Relaxed surfaces of GaTi3O12Tl9 (P21)

Miller indices refer to the conventional cell with roughly a = 7.7 Å, b = 9.9 Å, c = 12.8 Å, beta = 90.2°. A slab's termination, or an adsorbate's site, needn't be the most stable one. Unless it was free, the lattice is the bulk crystal's, which may come from another functional.

A (011) slab (4 Ga, 48 O, 12 Ti and 36 Tl atoms), relaxed in r2SCAN with the first 28 atoms held:
100
Lattice="7.6966 0 0 0.1392 16.3351 0 0 0 29.5656" pbc="T T F"
Tl 6.663 1.99 11.843
Tl 2.808 1.99 11.871
Tl 2.831 9.862 12.516
Tl 6.682 9.716 12.564
Tl 0.764 12.315 13.184
O 2.845 5.696 13.335
O 6.642 5.66 13.34
O 2.926 14.567 13.606
O 6.833 14.555 13.599
Tl 1.014 16.078 13.994
Tl 4.866 15.997 14.126
Tl 0.894 7.107 14.259
Tl 4.749 7.135 14.265
Tl 2.836 4.082 15.301
Tl 6.661 4.058 15.312
Tl 6.551 12.823 15.593
Tl 2.803 13.045 15.666
O 0.86 5.514 16.111
O 4.777 5.555 16.099
O 0.731 14.163 16.497
O 4.859 14.379 16.54
Tl 6.933 16.086 16.667
Tl 0.896 10.011 17.067
Tl 4.722 9.994 17.087
Tl 1.006 1.98 17.712
Tl 4.755 2 17.945
Ti 0.897 5.96 17.879
Ti 4.731 5.954 17.87
Tl 2.943 14.494 7.274
Tl 6.692 6.224 7.662
Tl 6.796 14.283 7.681
Tl 2.747 6.834 7.795
Tl 6.792 9.628 8.001
O 1.07 15.553 8.301
O 4.819 15.594 8.272
O 0.608 7.812 8.492
O 5.061 7.891 8.5
Tl 0.914 3.617 9.129
Tl 4.723 3.631 9.149
Tl 1.061 11.789 9.756
Tl 4.878 11.973 9.967
Ti 1.035 16.036 10.015
Ti 4.852 16.037 9.991
O 0.865 1.495 10.29
O 4.752 1.491 10.3
O 2.854 7.469 10.318
Ga 0.88 7.928 10.338
Ti 4.774 7.926 10.285
O 6.787 15.644 10.299
O 2.95 15.746 10.369
O 2.791 4.174 10.727
O 6.7 4.236 10.651
O 6.632 7.666 10.833
O 4.712 9.633 10.895
O 0.939 9.654 11.011
O 4.735 6.189 11.279
O 0.912 6.267 11.33
O 6.931 12.539 11.252
O 2.826 12.555 11.415
Ti 2.819 5.785 11.532
O 4.833 14.66 11.481
Ti 6.67 5.811 11.571
O 1.055 14.782 11.574
Ga 6.749 14.332 11.74
Ti 2.95 14.313 11.799
O 2.831 5.582 18.137
O 6.65 5.579 18.199
O 4.731 7.717 18.208
O 0.896 7.727 18.251
Ti 4.744 14.279 18.322
Ga 0.924 14.218 18.361
O 2.735 10.421 18.637
O 6.741 10.442 18.601
O 2.855 13.895 18.608
O 6.618 13.914 18.711
O 0.844 16.001 18.891
O 4.735 12.345 19.006
O 4.783 15.985 18.967
O 6.777 2.44 19.248
O 0.931 4.665 19.347
Ti 2.856 12.054 19.442
Ti 6.622 12.065 19.443
O 0.899 12.548 19.37
O 2.722 2.481 19.48
O 4.706 4.69 19.491
Ga 6.666 4.254 19.622
Ti 2.803 4.263 19.709
Tl 2.817 8.302 19.817
Tl 6.656 8.308 19.79
Tl 2.653 0.005 20.439
Tl 6.603 0.099 20.477
O 6.528 11.839 21.197
O 2.958 11.866 21.199
O 2.629 4.587 21.478
O 6.839 4.573 21.455
Tl 0.711 2.708 21.793
Tl 0.845 6.177 22.018
Tl 0.882 13.029 21.999
Tl 4.807 5.701 22.098
Tl 4.737 10.94 22.472

A (012) slab (4 Ga, 48 O, 12 Ti and 36 Tl atoms), relaxed in r2SCAN with the first 51 atoms held:
100
Lattice="7.6966 0 0 0.1392 23.9882 0 0 0 28.9064" pbc="T T F"
O 1.054 21.142 11.544
O 4.852 21.141 11.58
Ti 4.87 19.371 11.844
Ti 1.036 19.38 11.85
O 2.958 19.065 12.22
O 6.799 19.147 12.293
Tl 6.551 9.685 12.833
Tl 2.803 9.919 12.828
Tl 6.933 13.12 12.764
Tl 2.948 22.219 12.912
Tl 6.803 22.21 12.885
Tl 1.145 15.569 13.012
O 2.845 2.213 13.065
O 6.642 2.18 13.081
O 0.731 11.249 13.241
O 4.859 11.467 13.21
Tl 4.894 15.665 13.225
Tl 0.894 3.851 13.468
Tl 4.749 3.879 13.465
O 4.838 18.722 13.765
O 1.078 18.856 13.79
Ga 6.762 18.452 14.093
O 6.966 16.611 14.248
Ti 2.959 18.435 14.156
O 2.837 16.677 14.458
Ti 4.737 11.951 14.928
O 0.863 13.771 14.947
Ga 0.935 11.901 14.971
O 4.771 13.78 14.958
Tl 0.896 7.521 15.155
Tl 4.722 7.511 15.18
O 2.859 11.722 15.355
Tl 2.836 1.342 15.454
Tl 6.661 1.323 15.473
O 6.619 11.801 15.466
O 0.86 2.961 15.744
O 4.777 2.996 15.718
Tl 1.014 20.803 15.66
O 2.926 19.249 15.794
O 6.833 19.235 15.791
Tl 4.866 20.77 15.81
Tl 0.764 16.984 16.142
O 4.738 10.474 16.329
Tl 2.831 14.449 16.325
O 0.898 10.575 16.372
Tl 6.682 14.326 16.419
O 6.698 8.47 16.517
O 2.78 8.462 16.56
Ti 2.827 10.266 16.768
Ti 6.661 10.276 16.773
O 4.713 5.729 16.994
Tl 6.638 0.974 7.221
Tl 7.078 4.597 7.243
Tl 2.777 1.433 7.323
O 0.63 2.53 7.766
O 5.052 2.688 7.771
O 0.897 5.003 9.398
Ga 0.92 3.159 9.496
Ti 4.744 3.221 9.456
O 2.847 2.691 9.606
O 4.629 5.004 9.558
Tl 2.725 6.397 9.818
Tl 1.032 22.813 9.751
Tl 4.882 22.811 9.775
Tl 2.957 17.05 9.94
O 6.63 3.165 10.056
Tl 6.797 16.96 10.063
O 4.917 18.408 10.34
O 0.992 18.374 10.368
Tl 6.71 5.689 10.802
O 4.732 1.927 11.007
O 0.91 2.005 11.026
O 2.937 23.832 11.133
O 6.831 23.875 11.055
Ti 2.828 1.627 11.336
Ti 6.659 1.687 11.366
O 0.895 5.797 16.906
Ti 4.729 3.935 17.236
Ti 0.895 4.026 17.234
O 2.814 3.788 17.613
O 6.656 3.831 17.69
Tl 2.813 6.769 18.347
Tl 6.646 6.758 18.316
Tl 1.068 23.85 18.421
O 2.858 10.696 18.49
O 6.633 10.666 18.504
Tl 4.777 0.206 18.772
O 4.706 2.845 18.929
Tl 0.893 12.042 19.046
O 0.925 3.475 19.135
Ga 6.652 2.924 19.384
O 6.931 1.089 19.518
Ti 2.797 2.927 19.458
O 2.494 1.177 19.682
Tl 4.737 10.147 19.896
O 2.904 3.739 21.044
O 6.681 3.555 21.119
Tl 0.83 5.158 21.178
Tl 0.483 1.462 21.638
Tl 4.814 4.141 22.425

A (010) slab (4 Ga, 48 O, 12 Ti and 36 Tl atoms), relaxed in r2SCAN with the first 66 atoms held:
100
Lattice="7.6966 0 0 0.1392 12.805 0 0 0 36.3959" pbc="T T F"
O 1.054 5.711 11.869
O 4.852 5.68 11.888
Tl 1.036 8.191 12.421
Tl 4.861 8.165 12.426
O 2.926 1.106 12.537
O 6.833 1.102 12.524
Tl 6.691 11.31 13.011
Tl 2.942 11.439 13.206
Tl 2.948 5.129 13.51
Tl 6.803 5.147 13.488
Tl 4.866 1.905 13.832
Tl 1.014 2.05 13.779
O 2.919 7.505 13.967
O 6.837 7.546 13.951
O 0.87 11.799 14.552
O 4.999 11.942 14.72
O 4.878 8.775 15.545
Ti 2.966 8.293 15.603
Ti 6.8 8.294 15.614
O 1.037 8.792 15.653
Tl 6.933 0.397 15.879
Ga 1.074 10.686 16.027
Ti 4.876 10.748 16.046
O 2.998 10.264 16.08
O 6.758 10.214 16.207
O 6.782 7.094 16.94
O 2.984 7.125 16.959
Tl 2.975 4.64 17.498
Tl 6.8 4.614 17.492
O 1.002 11.703 17.595
O 4.91 11.699 17.609
Tl 1.145 1.495 18.083
Tl 4.894 1.366 18.278
Tl 1.033 7.658 18.559
Tl 4.888 7.676 18.581
Tl 6.822 10.755 18.851
Tl 2.97 10.9 18.904
O 0.999 5.259 19.022
O 4.917 5.3 19.038
O 6.966 1.006 19.623
O 2.837 0.863 19.791
O 2.958 4.03 20.616
O 6.799 4.013 20.724
Ti 1.036 4.511 20.685
Ti 4.87 4.512 20.674
Tl 0.903 12.408 20.951
Ti 2.959 2.057 21.117
Ga 6.762 2.119 21.098
O 4.838 2.541 21.151
O 1.078 2.591 21.278
O 1.054 5.711 22.011
O 4.852 5.68 22.03
Tl 1.036 8.191 22.563
Tl 4.861 8.165 22.569
O 2.926 1.106 22.68
O 6.833 1.102 22.666
Tl 6.691 11.31 23.154
Tl 2.942 11.439 23.349
Tl 6.803 5.147 23.63
Tl 2.948 5.129 23.653
Tl 1.014 2.05 23.922
Tl 4.866 1.905 23.975
O 2.919 7.505 24.109
O 6.837 7.546 24.093
O 0.87 11.799 24.694
O 4.999 11.942 24.862
Tl 2.966 5.275 7.602
Tl 1.005 2.106 8.014
Tl 4.913 1.489 8.268
O 0.947 5.059 8.942
Tl 6.851 6.7 8.919
O 4.947 5.215 8.973
O 7.034 1.077 9.367
O 2.673 0.895 9.531
Tl 0.942 12.126 10.215
O 2.963 3.974 10.608
Ti 1.037 4.433 10.636
Ti 4.872 4.443 10.586
O 4.84 2.378 10.706
O 6.78 3.98 10.796
Ti 2.93 1.981 10.941
Ga 6.797 2.044 10.957
O 1.064 2.518 11.083
O 4.875 8.744 25.639
Ti 2.995 8.268 25.742
Ti 6.76 8.261 25.767
O 1.033 8.673 26
O 2.974 10.251 26.01
Ga 1.072 10.623 26.124
Ti 4.851 10.714 26.158
O 6.757 10.176 26.295
Tl 7.062 0.404 26.419
O 3.091 7.014 27.009
O 6.675 6.983 26.998
Tl 4.867 5.482 27.358
O 0.964 11.604 27.701
O 4.867 11.512 27.77
Tl 1.053 7.317 28.348
Tl 6.827 10.521 28.908
Tl 2.889 12.263 28.919
